Relaxed point defects in SbAsP2In4 (C2)

Each is one defect in a periodic cell, named by the atoms that it adds and removes. Nearby atoms may have rearranged, and its site needn't be the most stable one. Unless it was free, the lattice is the bulk crystal's, which may come from another functional.

Sb in place of one In atom (As6In23P12Sb7, charge -3, atomic moments summing to 0.5 μB), loosely relaxed in r2SCAN+rVV10:
48
Lattice="6.7979 -9.1422 0.0028 -6.7979 -9.1422 -0.0028 5.4664 0 -10.8819" pbc="T T T"
In 5.578 -16.472 -10.839
P 3.431 -15.213 -10.189
P 3.43 -3 -10.203
P 3.416 -9.137 -10.124
In 1.511 -10.744 -9.576
In 8.336 -7.667 -9.516
In 1.581 -4.658 -9.511
Sb 6.073 -6.08 -9.032
Sb 6.207 -12.129 -8.776
Sb -0.624 -9.127 -8.774
In 4.041 -13.815 -8.143
In 4.057 -7.77 -8.063
In 3.974 -1.608 -8.121
As 2.018 -12.239 -7.456
As 8.957 -9.042 -7.322
As 2.157 -6.073 -7.34
In 6.62 -4.44 -6.832
In 6.861 -10.496 -6.607
In 0.099 -7.538 -6.588
P 4.858 -15.188 -6.152
P 4.66 -9.269 -6.084
P 4.725 -2.952 -6.053
P 7.159 -6.612 -5.75
In 2.7 -10.73 -5.373
In 2.748 -4.444 -5.348
In 2.934 -16.586 -5.17
P 0.767 -9.146 -4.708
P 0.715 -2.983 -4.727
In 5.359 -13.497 -4.285
In 5.344 -7.529 -4.303
In -1.177 -10.729 -4.026
Sb 1.445 -14.914 -3.4
As 3.152 -12.37 -3.355
As -3.225 -9.248 -3.319
As 3.417 -6.019 -3.337
In 1.494 -7.723 -2.684
In 1.493 -1.588 -2.727
Sb -0.737 -6.095 -2.205
Sb 6.139 -9.056 -2.054
Sb -0.205 -12.419 -2.041
In 3.964 -10.755 -1.375
In -2.625 -13.641 -1.272
In -2.851 -7.675 -1.187
P 2.126 -3.03 -0.699
P 2.147 -15.135 -0.627
P 2.114 -9.112 -0.623
In -0.028 -4.334 -0.188
In -0.025 -10.461 -0.061

Sb in place of one In atom (As6In23P12Sb7, charge -7, atomic moments summing to 0.5 μB), loosely relaxed in r2SCAN+rVV10:
48
Lattice="6.7979 -9.1422 0.0028 -6.7979 -9.1422 -0.0028 5.4664 0 -10.8819" pbc="T T T"
P 3.452 -3.026 -10.26
P 3.446 -15.287 -10.191
P 3.443 -9.217 -10.13
In 1.58 -4.646 -9.577
In 1.567 -10.855 -9.542
In 8.641 -8.2 -9.539
Sb 6.364 -6.298 -8.982
Sb -0.629 -9.182 -8.901
Sb 6.247 -12.101 -8.801
In 3.722 -1.378 -8.239
In 4.119 -13.844 -8.148
In 4.189 -7.831 -8.138
As 2.266 -6.119 -7.456
As 1.999 -12.343 -7.402
As 8.996 -8.839 -6.791
In 0.148 -7.551 -6.752
In 6.456 -4.525 -6.819
In 7.021 -10.562 -6.533
P 4.606 -2.846 -6.279
P 4.929 -15.253 -6.208
P 4.731 -9.324 -6.131
In 2.617 -10.649 -5.441
In 2.797 -4.454 -5.441
Sb 2.23 -15.234 -5.174
P 0.547 -9.235 -4.855
P 0.816 -3.04 -4.635
P -0.277 -14.752 -4.541
As -3.993 -8.571 -4.371
In 5.564 -13.648 -4.341
In 5.238 -7.728 -4.221
In -1.854 -10.431 -4.117
As 3.575 -12.079 -3.437
As 3.233 -6.166 -3.416
In 1.21 -7.765 -2.878
In 1.793 -13.935 -2.668
In 2.078 -1.573 -2.739
Sb -0.527 -12.287 -2.216
Sb 6.355 -9.196 -2.097
Sb -0.959 -6.207 -2.095
In -3.03 -8.293 -1.564
In 4.06 -10.604 -1.327
In 4.081 -4.714 -1.314
P 2.029 -9.112 -0.874
P 2.297 -15.353 -0.597
P 2.128 -3.184 -0.638
In 0.093 -16.487 -0.066
In 0.007 -10.511 -0.123
In -0.003 -4.501 -0.074

Sb in place of one As atom (As5In24P12Sb7, charge -2), loosely relaxed in r2SCAN+rVV10:
48
Lattice="6.7979 -9.1422 0.0028 -6.7979 -9.1422 -0.0028 5.4664 0 -10.8819" pbc="T T T"
In 5.467 -4.437 -10.852
P 3.432 -15.283 -10.209
P 3.365 -3.136 -10.206
P 3.437 -9.145 -10.143
In 8.284 -7.71 -9.657
In 1.514 -10.732 -9.582
In 1.425 -4.64 -9.475
Sb 6.117 -12.108 -8.769
Sb -0.648 -9.167 -8.796
Sb 6.197 -6.082 -8.752
In 4.01 -13.839 -8.173
In 3.999 -1.721 -8.191
In 4.099 -7.777 -8.1
As 8.896 -9.145 -7.528
As 2.098 -12.17 -7.439
As 2.101 -6.178 -7.441
In -0.065 -13.461 -6.603
In 6.862 -10.529 -6.577
In 0.069 -7.612 -6.576
P 4.82 -15.223 -6.181
P 4.823 -9.102 -6.052
P 4.669 -2.96 -6.092
In 2.729 -16.56 -5.631
In 2.79 -4.557 -5.483
In 2.786 -10.557 -5.424
P 0.682 -15.1 -4.829
P 0.712 -3.15 -4.821
P 0.706 -9.246 -4.737
In -1.84 -10.098 -4.276
In 5.413 -13.668 -4.24
In 5.538 -7.504 -4.185
As 3.376 -12.216 -3.431
As 3.448 -6.094 -3.415
Sb -4.377 -8.537 -3.131
In 1.553 -7.822 -2.828
In 1.38 -13.801 -2.727
In 1.358 -1.906 -2.698
Sb -0.796 -12.059 -2.287
Sb -0.588 -6.127 -2.093
Sb 6.036 -9.25 -2.026
In 4.063 -4.646 -1.275
In 3.88 -10.804 -1.246
In -2.752 -7.574 -1.121
P 2.014 -9.177 -0.701
P 2.054 -15.142 -0.603
P 2.104 -3.139 -0.602
In -0.049 -10.537 -0.091
In 0.05 -16.608 -0.029

Sb in place of one P atom (As6In24P11Sb7, charge -2), loosely relaxed in r2SCAN+rVV10:
48
Lattice="6.7979 -9.1422 0.0028 -6.7979 -9.1422 -0.0028 5.4664 0 -10.8819" pbc="T T T"
In 5.467 -16.65 -10.824
In 5.484 -10.443 -10.815
In 5.534 -4.428 -10.762
P 3.399 -3.117 -10.271
P 3.393 -15.322 -10.196
P 3.443 -9.08 -10.175
In 1.563 -10.725 -9.676
In 8.146 -7.599 -9.568
In 1.574 -4.717 -9.538
Sb 6.226 -12.227 -8.795
Sb -0.687 -9.278 -8.768
Sb 6.259 -5.85 -8.477
In 4.073 -13.905 -8.184
In 3.829 -1.717 -8.206
In 4.167 -7.686 -8.136
As 2.167 -12.213 -7.63
As 8.803 -9.13 -7.503
As 2.099 -6.191 -7.434
In 0.03 -7.578 -6.657
In 6.792 -10.583 -6.61
P 4.465 -3.064 -6.218
P 4.791 -15.267 -6.126
P 4.67 -9.224 -6.143
In 0.183 -12.934 -6.039
In 2.615 -10.682 -5.512
In 2.582 -4.524 -5.461
In 2.944 -16.923 -5.437
Sb 0.75 -15.361 -4.732
P 0.755 -9.086 -4.737
P 0.62 -3.05 -4.733
In -1.077 -10.854 -4.367
In 5.375 -13.637 -4.212
In 5.247 -7.697 -4.214
As 3.324 -12.195 -3.429
As -3.178 -9.336 -3.429
As 3.349 -6.067 -3.411
In 1.521 -1.666 -2.78
In 1.428 -7.714 -2.703
In 1.5 -13.884 -2.511
Sb -0.659 -12.21 -1.96
Sb 6.135 -9.203 -2.045
Sb -0.706 -6.058 -2.017
In 3.965 -10.783 -1.304
In -2.807 -7.763 -1.337
In 3.992 -4.679 -1.248
P 2.084 -9.134 -0.667
P 2.079 -3.067 -0.714
P 2.114 -15.358 -0.55

Sb in place of one P atom (As6In24P11Sb7, charge -4), loosely relaxed in r2SCAN+rVV10:
48
Lattice="6.7979 -9.1422 0.0028 -6.7979 -9.1422 -0.0028 5.4664 0 -10.8819" pbc="T T T"
In 5.545 -4.449 -10.737
P 3.44 -9.111 -10.322
P 3.417 -15.268 -10.167
P 3.369 -3.224 -10.116
In 8.177 -7.62 -9.655
In 1.584 -10.713 -9.647
In 1.502 -4.821 -9.38
Sb 6.217 -12.182 -8.76
Sb -0.67 -9.206 -8.849
Sb 6.27 -5.957 -8.491
In 4.133 -7.774 -8.263
In 4.017 -13.786 -8.16
In 3.93 -1.699 -8.139
As 1.97 -12.252 -7.569
As 8.849 -9.118 -7.545
As 2.186 -6.18 -7.272
In 0.063 -7.6 -6.672
In 6.796 -10.494 -6.59
P 4.865 -15.195 -6.158
P 4.699 -9.141 -6.156
P 4.65 -3.028 -6.149
In 0.221 -13.462 -5.719
In 2.932 -16.749 -5.554
In 2.731 -10.673 -5.581
In 5.194 -6.668 -5.321
In 2.701 -4.439 -5.285
P 0.713 -9.231 -4.785
P 0.671 -2.984 -4.734
In 5.449 -13.612 -4.201
In -1.328 -10.709 -4.225
Sb 0.829 -16.206 -3.897
As -3.342 -9.265 -3.467
As 3.402 -12.154 -3.428
As 3.378 -6.13 -3.338
In 1.452 -7.819 -2.763
In 1.343 -1.591 -2.676
In 1.606 -13.89 -2.628
Sb 5.913 -9.092 -2.264
Sb -0.631 -12.299 -2.034
Sb -0.671 -6.107 -2.03
In -2.883 -7.7 -1.4
In 4.072 -10.836 -1.156
In 3.936 -4.669 -1.23
P 2.084 -9.22 -0.694
P 2.05 -3.031 -0.691
P 2.089 -15.308 -0.501
In -0.054 -16.679 -0.094
In 0.019 -10.518 -0.004

As in place of one In atom (As7In23P12Sb6, charge -2), loosely relaxed in r2SCAN+rVV10:
48
Lattice="6.7979 -9.1422 0.0028 -6.7979 -9.1422 -0.0028 5.4664 0 -10.8819" pbc="T T T"
In 5.453 -16.549 -10.854
P 3.372 -15.211 -10.208
P 3.404 -9.18 -10.157
P 3.354 -3.059 -10.209
In 1.47 -10.742 -9.597
In 8.288 -7.688 -9.565
In 1.447 -4.665 -9.572
Sb 6.107 -6.071 -8.853
Sb 6.125 -12.128 -8.818
Sb -0.685 -9.159 -8.779
In 4.005 -13.836 -8.141
In 3.998 -7.75 -8.128
In 3.931 -1.655 -8.132
As 2.029 -12.196 -7.454
As 8.909 -9.057 -7.385
As 2.067 -6.098 -7.414
In -0.092 -13.58 -6.677
In 6.828 -10.505 -6.651
In 0.003 -7.534 -6.611
P 4.771 -15.188 -6.119
P 4.716 -9.133 -6.101
P 4.703 -2.977 -6.071
In 2.693 -10.574 -5.457
In 2.735 -4.482 -5.417
In 2.784 -16.573 -5.266
P 0.586 -15.323 -4.986
P 0.737 -2.989 -4.791
P 0.701 -9.121 -4.727
In 5.447 -13.54 -4.266
In 5.363 -7.505 -4.234
In -1.289 -10.674 -4.051
As 3.329 -12.213 -3.479
As -3.355 -9.164 -3.376
As 3.361 -6.031 -3.371
As 1.959 -14.431 -3.086
In 1.442 -7.714 -2.708
In 1.455 -1.622 -2.748
Sb -0.244 -12.495 -2.185
Sb 6.065 -9.139 -2.062
Sb -0.751 -6.081 -2.107
In -2.663 -13.638 -1.313
In 3.88 -10.76 -1.313
In -2.868 -7.712 -1.205
P 2.062 -15.256 -0.652
P 2.018 -9.133 -0.65
P 2.084 -3.04 -0.705
In -0.1 -10.556 -0.169
In -0.019 -4.358 -0.058

As in place of one In atom (As7In23P12Sb6, charge -4), loosely relaxed in r2SCAN+rVV10:
48
Lattice="6.7979 -9.1422 0.0028 -6.7979 -9.1422 -0.0028 5.4664 0 -10.8819" pbc="T T T"
In 5.507 -10.613 -10.854
P 3.378 -15.462 -10.242
P 3.411 -9.331 -10.093
P 3.489 -2.887 -10.148
In 1.249 -10.678 -9.558
In 8.204 -7.74 -9.612
In 1.822 -4.685 -9.478
Sb -0.782 -8.737 -9.21
Sb 6.208 -12.434 -8.843
Sb 6.025 -6.14 -8.828
In 3.904 -13.986 -8.259
In 3.946 -7.839 -8.061
In 4.204 -1.461 -8.133
As 2.012 -12.222 -7.519
As 8.811 -9.198 -7.448
As 2.078 -6.134 -7.289
In -0.071 -7.609 -6.752
In -0.072 -13.627 -6.685
In 6.754 -10.705 -6.695
P 4.683 -15.257 -6.136
P 4.721 -9.236 -6.052
P 4.691 -3.021 -6.11
In 2.654 -16.693 -5.468
In 2.686 -10.71 -5.442
In 2.71 -4.499 -5.314
P 0.602 -15.287 -4.883
P 0.698 -9.151 -4.832
P 0.628 -3.081 -4.717
In -1.442 -10.476 -4.279
In 5.304 -13.663 -4.216
In 5.49 -7.698 -4.109
As 3.164 -12.324 -3.419
As -3.529 -9.122 -3.426
As 3.466 -6.119 -3.376
In 1.54 -7.824 -2.779
In 1.118 -14.032 -2.71
In 1.205 -1.566 -2.701
Sb -0.861 -12.114 -2.136
Sb -0.6 -6.176 -2.127
Sb 6.202 -8.827 -1.64
In 4.125 -10.755 -1.45
In -2.663 -7.87 -1.217
In 3.923 -4.707 -1.149
P 2.862 -14.928 -0.807
P 2.077 -9.264 -0.706
P 2.01 -3.042 -0.708
As 0.552 -15.305 -0.473
In -0.057 -4.366 -0.032

As in place of one In atom (As7In23P12Sb6, charge -6), loosely relaxed in r2SCAN+rVV10:
48
Lattice="6.7979 -9.1422 0.0028 -6.7979 -9.1422 -0.0028 5.4664 0 -10.8819" pbc="T T T"
In 5.433 -4.437 -10.856
In 5.635 -10.634 -10.848
P 3.312 -3.092 -10.337
P 3.292 -15.193 -10.243
P 3.569 -9.324 -10.163
In 1.411 -10.668 -9.612
In 8.195 -7.714 -9.604
In 1.663 -4.895 -9.518
Sb -0.821 -8.995 -9.086
Sb 6.25 -12.432 -8.826
Sb 6.271 -5.892 -8.622
In 4.194 -7.71 -8.244
In 3.922 -1.615 -8.221
In 3.869 -13.811 -8.125
As 1.815 -12.255 -7.565
As 8.935 -8.992 -7.395
As 2.172 -6.218 -7.299
In 6.929 -10.567 -6.8
In -0.115 -7.527 -6.777
P 4.832 -9.186 -6.288
P 4.787 -3.131 -6.304
P 4.636 -15.223 -6.108
In 2.78 -10.559 -5.747
In 0.272 -13.921 -5.616
In 2.801 -4.468 -5.388
In 2.308 -16.103 -4.863
P 0.72 -9.122 -4.922
P 0.722 -3.025 -4.85
In 5.743 -7.253 -4.683
In -1.332 -10.647 -4.47
In 5.338 -13.475 -4.365
As 3.154 -12.139 -3.682
As -3.358 -9.192 -3.569
As 3.464 -6.134 -3.435
In 1.428 -7.712 -2.866
In 1.419 -1.579 -2.836
P 0.303 -14.392 -2.604
Sb 5.994 -9.1 -2.378
As 2.572 -14.467 -2.235
Sb -0.724 -6.05 -2.167
Sb -0.786 -12.166 -2.114
In 3.938 -10.829 -1.532
In -2.559 -8.044 -1.356
In 3.79 -4.581 -1.296
P 2.082 -9.157 -0.788
P 1.925 -2.96 -0.749
In -0.164 -16.186 -0.598
P -4.436 -6.715 -0.282

As in place of one In atom (As7In23P12Sb6, charge -1, atomic moments summing to 0.5 μB), loosely relaxed in r2SCAN+rVV10:
48
Lattice="6.7979 -9.1422 0.0028 -6.7979 -9.1422 -0.0028 5.4664 0 -10.8819" pbc="T T T"
In 5.422 -16.548 -10.873
P 3.355 -15.216 -10.202
P 3.409 -9.201 -10.193
P 3.378 -3.05 -10.2
In 1.469 -10.743 -9.592
In 8.263 -7.681 -9.588
In 1.465 -4.642 -9.563
Sb 6.116 -12.158 -8.801
Sb -0.674 -9.127 -8.793
Sb 6.118 -6.066 -8.812
In 4.002 -7.767 -8.156
In 3.983 -13.844 -8.134
In 3.983 -1.658 -8.13
As 8.865 -9.124 -7.452
As 2.034 -12.183 -7.444
As 2.064 -6.113 -7.442
In -0.05 -13.594 -6.622
In 6.797 -10.542 -6.634
In -0.026 -7.502 -6.612
P 4.719 -15.194 -6.097
P 4.726 -9.114 -6.106
P 4.714 -3.001 -6.077
In 2.69 -10.542 -5.465
In 2.733 -16.686 -5.412
In 2.727 -4.496 -5.444
P 0.667 -15.261 -4.827
P 0.686 -9.109 -4.752
P 0.723 -3.018 -4.787
In 5.419 -13.546 -4.242
In 5.387 -7.494 -4.233
In -1.307 -10.645 -4.107
As 3.334 -12.141 -3.449
As -3.38 -9.148 -3.406
As 3.36 -6.046 -3.397
As 2.08 -14.384 -2.991
In 1.464 -1.642 -2.757
In 1.438 -7.723 -2.732
Sb -0.344 -12.446 -2.183
Sb 6.09 -9.142 -2.079
Sb -0.737 -6.081 -2.087
In -2.712 -13.685 -1.317
In 3.919 -10.727 -1.277
In -2.865 -7.713 -1.227
P 2.024 -9.128 -0.67
P 2.089 -3.037 -0.703
P 2.048 -15.251 -0.64
In -0.045 -10.565 -0.132
In -0.001 -4.356 -0.037

As in place of one In atom (As7In23P12Sb6, charge -3, atomic moments summing to 0.5 μB), loosely relaxed in r2SCAN+rVV10:
48
Lattice="6.7979 -9.1422 0.0028 -6.7979 -9.1422 -0.0028 5.4664 0 -10.8819" pbc="T T T"
In 5.485 -10.585 -10.84
P 3.402 -15.485 -10.229
P 3.393 -9.302 -10.087
P 3.461 -2.92 -10.14
In 8.192 -7.71 -9.579
In 1.256 -10.683 -9.534
In 1.757 -4.705 -9.49
Sb -0.803 -8.778 -9.184
Sb 6.186 -12.403 -8.835
Sb 6.012 -6.112 -8.841
In 3.901 -13.989 -8.246
In 3.943 -7.808 -8.067
In 4.163 -1.48 -8.127
As 2.02 -12.227 -7.503
As 8.804 -9.193 -7.439
As 2.05 -6.136 -7.296
In -0.074 -13.618 -6.695
In 6.775 -10.709 -6.673
In -0.092 -7.622 -6.738
P 4.682 -15.25 -6.122
P 4.745 -9.225 -6.083
P 4.687 -3.016 -6.113
In 2.662 -16.686 -5.46
In 2.712 -10.68 -5.453
In 2.7 -4.491 -5.327
P 0.627 -15.254 -4.877
P 0.7 -9.163 -4.829
P 0.63 -3.065 -4.69
In -1.417 -10.516 -4.266
In 5.313 -13.655 -4.206
In 5.502 -7.673 -4.159
As 3.221 -12.25 -3.405
As -3.484 -9.12 -3.429
As 3.47 -6.124 -3.401
In 1.542 -7.811 -2.799
In 1.155 -13.98 -2.732
In 1.306 -1.582 -2.684
Sb -0.855 -12.135 -2.094
Sb -0.582 -6.167 -2.131
Sb 6.203 -8.883 -1.725
In 4.04 -10.723 -1.343
In -2.625 -7.869 -1.234
In 3.922 -4.744 -1.15
P 2.821 -14.949 -0.842
P 2.034 -9.208 -0.688
P 2.035 -3.052 -0.683
As 0.517 -15.512 -0.602
In -0.06 -4.354 -0.05

As in place of one In atom (As7In23P12Sb6, charge -5, atomic moments summing to 0.5 μB), loosely relaxed in r2SCAN+rVV10:
48
Lattice="6.7979 -9.1422 0.0028 -6.7979 -9.1422 -0.0028 5.4664 0 -10.8819" pbc="T T T"
In 5.645 -10.609 -10.852
In 5.447 -4.454 -10.844
P 3.342 -3.076 -10.324
P 3.287 -15.183 -10.236
P 3.562 -9.321 -10.168
In 1.432 -10.687 -9.619
In 8.183 -7.68 -9.574
In 1.647 -4.853 -9.564
Sb -0.795 -9.014 -9.059
Sb 6.248 -12.394 -8.824
Sb 6.257 -5.882 -8.575
In 4.185 -7.709 -8.251
In 3.965 -1.646 -8.2
In 3.872 -13.782 -8.134
As 1.833 -12.226 -7.532
As 8.95 -9.012 -7.385
As 2.145 -6.202 -7.364
In 6.917 -10.555 -6.771
In -0.118 -7.499 -6.772
P 4.834 -9.149 -6.268
P 4.829 -3.177 -6.283
P 4.628 -15.206 -6.114
In 2.783 -10.525 -5.718
In 0.381 -13.891 -5.505
In 2.777 -4.471 -5.425
In 2.339 -16.253 -5.032
P 0.706 -9.106 -4.93
P 0.697 -3.037 -4.844
In 5.783 -7.286 -4.626
In -1.346 -10.629 -4.489
In 5.308 -13.48 -4.325
As 3.13 -12.108 -3.639
As -3.373 -9.204 -3.561
As 3.474 -6.136 -3.484
In 1.455 -7.722 -2.882
In 1.416 -1.608 -2.827
P 0.166 -14.411 -2.589
As 2.435 -14.545 -2.45
Sb 6.01 -9.113 -2.348
Sb -0.691 -6.072 -2.164
Sb -0.796 -12.126 -2.128
In 3.939 -10.794 -1.491
In -2.55 -8.037 -1.349
In 3.808 -4.597 -1.323
P 2.089 -9.122 -0.769
P 1.94 -2.984 -0.745
In -0.159 -16.299 -0.458
P -4.436 -6.614 -0.42

As in place of one P atom (As7In24P11Sb6, charge -2), loosely relaxed in r2SCAN+rVV10:
48
Lattice="6.7979 -9.1422 0.0028 -6.7979 -9.1422 -0.0028 5.4664 0 -10.8819" pbc="T T T"
In 5.545 -4.397 -10.691
P 3.462 -9.09 -10.258
P 3.413 -15.244 -10.196
P 3.386 -3.12 -10.178
In 1.585 -10.709 -9.65
In 8.215 -7.628 -9.635
In 1.516 -4.714 -9.5
Sb 6.197 -12.157 -8.79
Sb -0.659 -9.189 -8.838
Sb 6.281 -5.97 -8.479
In 3.998 -13.758 -8.165
In 4.101 -7.683 -8.21
In 3.948 -1.687 -8.145
As 1.958 -12.236 -7.559
As 8.863 -9.108 -7.525
As 2.107 -6.126 -7.381
In 0.02 -7.563 -6.673
In 6.802 -10.482 -6.619
P 4.824 -15.166 -6.151
P 4.657 -9.154 -6.18
P 4.73 -3.078 -6.195
In 0.244 -13.667 -5.837
In 2.669 -10.668 -5.575
In 2.888 -16.716 -5.547
In 2.693 -4.389 -5.462
P 0.693 -9.186 -4.8
P 0.68 -2.967 -4.763
In -1.342 -10.694 -4.286
In 5.206 -7.55 -4.299
In 5.453 -13.59 -4.206
As 0.939 -16.226 -3.926
As 3.342 -12.19 -3.472
As -3.309 -9.196 -3.463
As 3.267 -6.027 -3.437
In 1.501 -13.95 -2.769
In 1.398 -7.785 -2.783
In 1.461 -1.604 -2.733
Sb -0.624 -12.266 -2.092
Sb 6.023 -9.178 -2.081
Sb -0.656 -6.048 -2
In 3.958 -10.822 -1.257
In -2.82 -7.694 -1.347
In 3.983 -4.657 -1.28
P 2.073 -9.153 -0.717
P 2.076 -3.05 -0.703
P 2.113 -15.255 -0.593
In 0.008 -16.586 -0.023
In 0.019 -10.489 -0.026

As in place of one P atom (As7In24P11Sb6, charge -4), loosely relaxed in r2SCAN+rVV10:
48
Lattice="6.7979 -9.1422 0.0028 -6.7979 -9.1422 -0.0028 5.4664 0 -10.8819" pbc="T T T"
In 5.462 -10.516 -10.853
In 5.531 -4.426 -10.79
P 3.426 -9.09 -10.263
P 3.407 -15.259 -10.172
P 3.375 -3.207 -10.092
In 1.576 -10.718 -9.59
In 8.212 -7.65 -9.633
In 1.449 -4.828 -9.511
Sb -0.654 -9.136 -8.88
Sb 6.192 -12.194 -8.733
Sb 6.266 -5.962 -8.582
In 4.106 -7.729 -8.192
In 3.984 -13.807 -8.131
In 3.982 -1.653 -8.149
As 1.974 -12.231 -7.478
As 8.869 -9.112 -7.5
As 2.126 -6.134 -7.332
In 6.812 -10.504 -6.578
In 0.039 -7.595 -6.637
P 4.801 -15.227 -6.122
P 4.731 -9.104 -6.129
P 4.662 -2.942 -6.105
In 0.049 -13.564 -5.934
In 2.785 -10.65 -5.509
In 2.847 -16.759 -5.433
In 2.752 -4.457 -5.334
In 5.437 -6.797 -5.061
P 0.738 -9.218 -4.761
P 0.709 -3.006 -4.735
In 5.475 -13.625 -4.212
In -1.301 -10.683 -4.134
As 0.912 -16.403 -3.76
As 3.412 -12.193 -3.416
As -3.322 -9.261 -3.394
As 3.399 -6.122 -3.362
In 1.428 -13.919 -3.209
In 1.48 -7.811 -2.735
In 1.355 -1.597 -2.67
Sb 5.912 -9.112 -2.264
Sb -0.594 -12.328 -2.01
Sb -0.67 -6.125 -2.035
In -2.927 -7.662 -1.335
In 4.056 -10.857 -1.155
In 3.937 -4.655 -1.243
P 2.029 -15.165 -0.737
P 2.082 -9.236 -0.667
P 2.067 -3.023 -0.665
In -0.02 -16.607 -0.156

As in place of one P atom (As7In24P11Sb6, charge -3, atomic moments summing to 0.5 μB), loosely relaxed in r2SCAN+rVV10:
48
Lattice="6.7979 -9.1422 0.0028 -6.7979 -9.1422 -0.0028 5.4664 0 -10.8819" pbc="T T T"
In 5.472 -10.506 -10.866
In 5.515 -4.411 -10.78
P 3.42 -15.262 -10.179
P 3.411 -9.133 -10.247
P 3.378 -3.158 -10.124
In 1.542 -10.753 -9.566
In 8.235 -7.654 -9.632
In 1.465 -4.773 -9.523
Sb -0.655 -9.142 -8.86
Sb 6.18 -12.179 -8.741
Sb 6.245 -5.995 -8.606
In 4.076 -7.734 -8.21
In 3.982 -13.808 -8.129
In 3.977 -1.654 -8.148
As 8.864 -9.114 -7.501
As 1.97 -12.25 -7.439
As 2.119 -6.117 -7.36
In 6.798 -10.489 -6.583
In 0.041 -7.574 -6.647
P 4.807 -15.217 -6.123
P 4.711 -9.082 -6.137
P 4.689 -2.981 -6.135
In 0.034 -13.688 -6.01
In 2.862 -16.76 -5.462
In 2.761 -10.627 -5.499
In 2.71 -4.409 -5.382
In 5.44 -6.932 -4.853
P 0.724 -9.2 -4.773
P 0.691 -2.979 -4.729
In 5.462 -13.611 -4.213
In -1.309 -10.689 -4.182
As 0.969 -16.425 -3.722
As 3.392 -12.182 -3.429
As -3.308 -9.25 -3.399
As 3.355 -6.068 -3.404
In 1.44 -13.936 -3.12
In 1.466 -7.799 -2.761
In 1.388 -1.595 -2.656
Sb 5.942 -9.11 -2.233
Sb -0.589 -12.309 -2.042
Sb -0.662 -6.105 -2.031
In -2.884 -7.678 -1.318
In 3.973 -4.66 -1.256
In 4.022 -10.825 -1.191
P 2.065 -15.179 -0.71
P 2.074 -9.2 -0.686
P 2.079 -3.055 -0.66
In 0.009 -16.603 -0.126

P in place of one In atom (As6In23P13Sb6, charge -2), loosely relaxed in r2SCAN+rVV10:
48
Lattice="6.7979 -9.1422 0.0028 -6.7979 -9.1422 -0.0028 5.4664 0 -10.8819" pbc="T T T"
In 5.464 -4.337 -10.863
P 5.219 -15.904 -10.266
P 3.443 -9.175 -10.237
P 3.352 -3.066 -10.226
P 3.132 -15.262 -9.956
In 1.351 -10.569 -9.743
In 1.486 -4.81 -9.734
In 8.101 -7.82 -9.572
Sb -0.866 -8.888 -8.963
Sb 6.151 -12.302 -8.836
Sb 6.044 -6.115 -8.78
In 3.972 -1.654 -8.193
In 3.854 -13.736 -8.073
In 3.952 -7.833 -8.096
As 1.935 -11.977 -7.496
As 2.046 -6.135 -7.471
As 8.823 -9.182 -7.423
In 0.045 -13.624 -6.651
In 6.778 -10.655 -6.666
In -0.051 -7.522 -6.665
P 4.759 -3.047 -6.163
P 4.695 -15.195 -6.118
P 4.764 -9.163 -6.051
In 2.78 -4.564 -5.472
In 2.755 -16.722 -5.42
In 2.699 -10.56 -5.407
P 0.764 -15.231 -4.78
P 0.684 -9.117 -4.754
P 0.746 -3.132 -4.843
In 5.444 -13.62 -4.259
In -1.331 -10.653 -4.234
In 5.614 -7.667 -4.11
As -3.385 -9.229 -3.452
As 3.516 -6.143 -3.452
As 3.4 -12.17 -3.422
In 1.552 -7.756 -2.756
In 1.282 -1.636 -2.831
In 1.589 -13.979 -2.671
Sb -0.651 -12.344 -2.085
Sb -0.544 -6.059 -2.111
Sb 6.381 -8.873 -1.691
In 4.213 -10.653 -1.373
In -2.667 -7.707 -1.387
In 3.938 -4.746 -1.214
P 2.145 -15.498 -0.735
P 2.103 -9.243 -0.737
P 2.063 -3.04 -0.74
In 0.018 -10.568 -0.037

P in place of one In atom (As6In23P13Sb6, charge -4), loosely relaxed in r2SCAN+rVV10:
48
Lattice="6.7979 -9.1422 0.0028 -6.7979 -9.1422 -0.0028 5.4664 0 -10.8819" pbc="T T T"
P 5.064 -15.373 -10.728
P 3.403 -9.3 -10.185
P 3.444 -3.04 -10.19
P 3 -15.088 -10.131
In 1.575 -4.772 -9.743
In 8.222 -7.861 -9.586
In 1.211 -10.647 -9.515
Sb -0.838 -8.668 -9.274
Sb 6.186 -12.335 -8.836
Sb 6.119 -6.175 -8.787
In 4.319 -1.593 -8.199
In 3.937 -13.875 -8.106
In 3.993 -7.874 -8.115
As 2.08 -6.16 -7.511
As 2.084 -12.128 -7.419
As 8.939 -9.269 -7.449
In -0.03 -7.628 -6.79
In 6.827 -10.665 -6.678
In 0.085 -13.664 -6.635
P 4.741 -15.292 -6.112
P 4.793 -3.1 -6.142
P 4.806 -9.172 -6.02
In 2.759 -4.568 -5.517
In 2.767 -16.8 -5.428
In 2.758 -10.623 -5.375
P 0.793 -15.274 -4.772
P 0.718 -9.152 -4.816
P 0.747 -3.146 -4.827
In 5.466 -13.669 -4.272
In -1.314 -10.658 -4.227
In 5.563 -7.605 -4.083
As 3.424 -6.119 -3.478
As 3.456 -12.189 -3.362
As -3.439 -9.301 -3.438
In 1.532 -7.818 -2.763
In 1.03 -1.518 -2.793
In 1.585 -13.998 -2.653
Sb -0.677 -12.373 -2.093
Sb -0.598 -6.151 -2.102
Sb 6.338 -8.524 -1.534
In 4.355 -10.615 -1.352
In -2.708 -7.832 -1.332
In 3.743 -4.585 -1.319
P 2.178 -15.494 -0.699
P 2.129 -9.302 -0.734
P 1.934 -2.901 -0.745
In 0.014 -10.607 -0.036
In 0.017 -4.391 0.001
